Relaxed structures: Li2MgCdBiSb

Shear strain was applied to Li2MgCdBiSb between [001] and [100]. The strain is the decrease of the right angle between them, in hundredths of a radian. Indices refer to the conventional cell of the ordered crystal (Pmm2). On the tetragonal axes of the simpler crystal in which Sb and Bi aren't told apart, [001] is of the type <001> and [100] is of the type <100>. Only the atoms relaxed in the strained cells.

Li2MgCdBiSb (Pmm2), relaxed in r2SCAN+SOC:
{"group": "Pmm2", "cell": {"a": 4.763, "b": 4.763, "c": 6.727}, "sites": [["Bi", "1c", 0.5, 0, 0.7553], ["Cd", "1a", 0, 0, 0.494], ["Li", "1a", 0, 0, 0.0032], ["Li", "1d", 0.5, 0.5, 0.4983], ["Mg", "1d", 0.5, 0.5, 0.0045], ["Sb", "1b", 0, 0.5, 0.2447]]}

Li2MgCdBiSb (Pmm2), +1.8% shear strain between [001] and [100], relaxed in HSE06:
{"group": "Pm", "cell": {"a": 4.76, "b": 4.762, "c": 6.721, "beta": 91.03}, "sites": [["Bi", "1a", 0.5002, 0, 0.7547], ["Cd", "1a", 0.9967, 0, 0.494], ["Li", "1a", 0.0019, 0, 0.0039], ["Li", "1b", 0.5021, 0.5, 0.498], ["Mg", "1b", 0.4981, 0.5, 0.0043], ["Sb", "1b", 0.0009, 0.5, 0.245]]}

Li2MgCdBiSb (Pmm2), +1.8% shear strain between [001] and [100], relaxed in PBEsol:
{"group": "Pm", "cell": {"a": 4.734, "b": 4.737, "c": 6.68, "beta": 91.03}, "sites": [["Bi", "1a", 0.4998, 0, 0.7532], ["Cd", "1a", 0.9962, 0, 0.4934], ["Li", "1a", 0.0019, 0, 0.0047], ["Li", "1b", 0.5032, 0.5, 0.4976], ["Mg", "1b", 0.4979, 0.5, 0.0045], ["Sb", "1b", 0.001, 0.5, 0.2465]]}

Li2MgCdBiSb (Pmm2), +1.8% shear strain between [001] and [100], relaxed in r2SCAN:
{"group": "Pm", "cell": {"a": 4.764, "b": 4.766, "c": 6.729, "beta": 91.03}, "sites": [["Bi", "1a", 0.5001, 0, 0.7547], ["Cd", "1a", 0.9967, 0, 0.4939], ["Li", "1a", 0.0019, 0, 0.004], ["Li", "1b", 0.5024, 0.5, 0.4982], ["Mg", "1b", 0.4981, 0.5, 0.0043], ["Sb", "1b", 0.0009, 0.5, 0.2449]]}

Li2MgCdBiSb (Pmm2), +1.8% shear strain between [001] and [100], relaxed in r2SCAN+SOC:
{"group": "Pm", "cell": {"a": 4.764, "b": 4.764, "c": 6.728, "beta": 91.03}, "sites": [["Bi", "1a", 0.5, 0, 0.7553], ["Cd", "1a", 0.9967, 0, 0.4939], ["Li", "1a", 0.0017, 0, 0.0033], ["Li", "1b", 0.5025, 0.5, 0.4984], ["Mg", "1b", 0.4981, 0.5, 0.0044], ["Sb", "1b", 0.001, 0.5, 0.2447]]}

Li2MgCdBiSb (Pmm2), +3.6% shear strain between [001] and [100], relaxed in HSE06:
{"group": "Pm", "cell": {"a": 4.761, "b": 4.762, "c": 6.721, "beta": 92.06}, "sites": [["Bi", "1a", 0.5004, 0, 0.7547], ["Cd", "1a", 0.9935, 0, 0.4937], ["Li", "1a", 0.0038, 0, 0.0042], ["Li", "1b", 0.5042, 0.5, 0.4983], ["Mg", "1b", 0.4962, 0.5, 0.0041], ["Sb", "1b", 0.0018, 0.5, 0.245]]}

Li2MgCdBiSb (Pmm2), +3.6% shear strain between [001] and [100], relaxed in PBEsol:
{"group": "Pm", "cell": {"a": 4.735, "b": 4.737, "c": 6.68, "beta": 92.06}, "sites": [["Bi", "1a", 0.4997, 0, 0.7532], ["Cd", "1a", 0.9925, 0, 0.4932], ["Li", "1a", 0.0037, 0, 0.005], ["Li", "1b", 0.5065, 0.5, 0.4978], ["Mg", "1b", 0.4957, 0.5, 0.0042], ["Sb", "1b", 0.0019, 0.5, 0.2465]]}

Li2MgCdBiSb (Pmm2), +3.6% shear strain between [001] and [100], relaxed in r2SCAN:
{"group": "Pm", "cell": {"a": 4.765, "b": 4.766, "c": 6.729, "beta": 92.06}, "sites": [["Bi", "1a", 0.5001, 0, 0.7547], ["Cd", "1a", 0.9934, 0, 0.4936], ["Li", "1a", 0.0036, 0, 0.0043], ["Li", "1b", 0.5048, 0.5, 0.4984], ["Mg", "1b", 0.4963, 0.5, 0.004], ["Sb", "1b", 0.0018, 0.5, 0.2449]]}

Li2MgCdBiSb (Pmm2), +3.6% shear strain between [001] and [100], relaxed in r2SCAN+SOC:
{"group": "Pm", "cell": {"a": 4.764, "b": 4.764, "c": 6.728, "beta": 92.06}, "sites": [["Bi", "1a", 0.5001, 0, 0.2447], ["Cd", "1a", 0.0067, 0, 0.5063], ["Li", "1a", 0.9966, 0, 0.9964], ["Li", "1b", 0.495, 0.5, 0.5013], ["Mg", "1b", 0.5037, 0.5, 0.9958], ["Sb", "1b", 0.9979, 0.5, 0.7553]]}

Li2MgCdBiSb (Pmm2), +5.4% shear strain between [001] and [100], relaxed in HSE06:
{"group": "Pm", "cell": {"a": 4.762, "b": 4.762, "c": 6.723, "beta": 93.09}, "sites": [["Bi", "1a", 0.4994, 0, 0.2454], ["Cd", "1a", 0.0097, 0, 0.5067], ["Li", "1a", 0.9943, 0, 0.9953], ["Li", "1b", 0.4936, 0.5, 0.5012], ["Mg", "1b", 0.5057, 0.5, 0.9963], ["Sb", "1b", 0.9973, 0.5, 0.7551]]}

Li2MgCdBiSb (Pmm2), +5.4% shear strain between [001] and [100], relaxed in PBEsol:
{"group": "Pm", "cell": {"a": 4.736, "b": 4.737, "c": 6.682, "beta": 93.09}, "sites": [["Bi", "1a", 0.4995, 0, 0.7531], ["Cd", "1a", 0.9888, 0, 0.4929], ["Li", "1a", 0.0057, 0, 0.0055], ["Li", "1b", 0.5098, 0.5, 0.4982], ["Mg", "1b", 0.4935, 0.5, 0.0038], ["Sb", "1b", 0.0027, 0.5, 0.2465]]}

Li2MgCdBiSb (Pmm2), +5.4% shear strain between [001] and [100], relaxed in r2SCAN:
{"group": "Pm", "cell": {"a": 4.766, "b": 4.766, "c": 6.731, "beta": 93.09}, "sites": [["Bi", "1a", 0.5001, 0, 0.7546], ["Cd", "1a", 0.99, 0, 0.4932], ["Li", "1a", 0.0055, 0, 0.0048], ["Li", "1b", 0.5072, 0.5, 0.4988], ["Mg", "1b", 0.4944, 0.5, 0.0037], ["Sb", "1b", 0.0027, 0.5, 0.2448]]}

Li2MgCdBiSb (Pmm2), +5.4% shear strain between [001] and [100], relaxed in r2SCAN+SOC:
{"group": "Pm", "cell": {"a": 4.765, "b": 4.764, "c": 6.73, "beta": 93.09}, "sites": [["Bi", "1a", 0.5001, 0, 0.2448], ["Cd", "1a", 0.0102, 0, 0.5068], ["Li", "1a", 0.9949, 0, 0.9959], ["Li", "1b", 0.4924, 0.5, 0.5009], ["Mg", "1b", 0.5056, 0.5, 0.9962], ["Sb", "1b", 0.9969, 0.5, 0.7554]]}
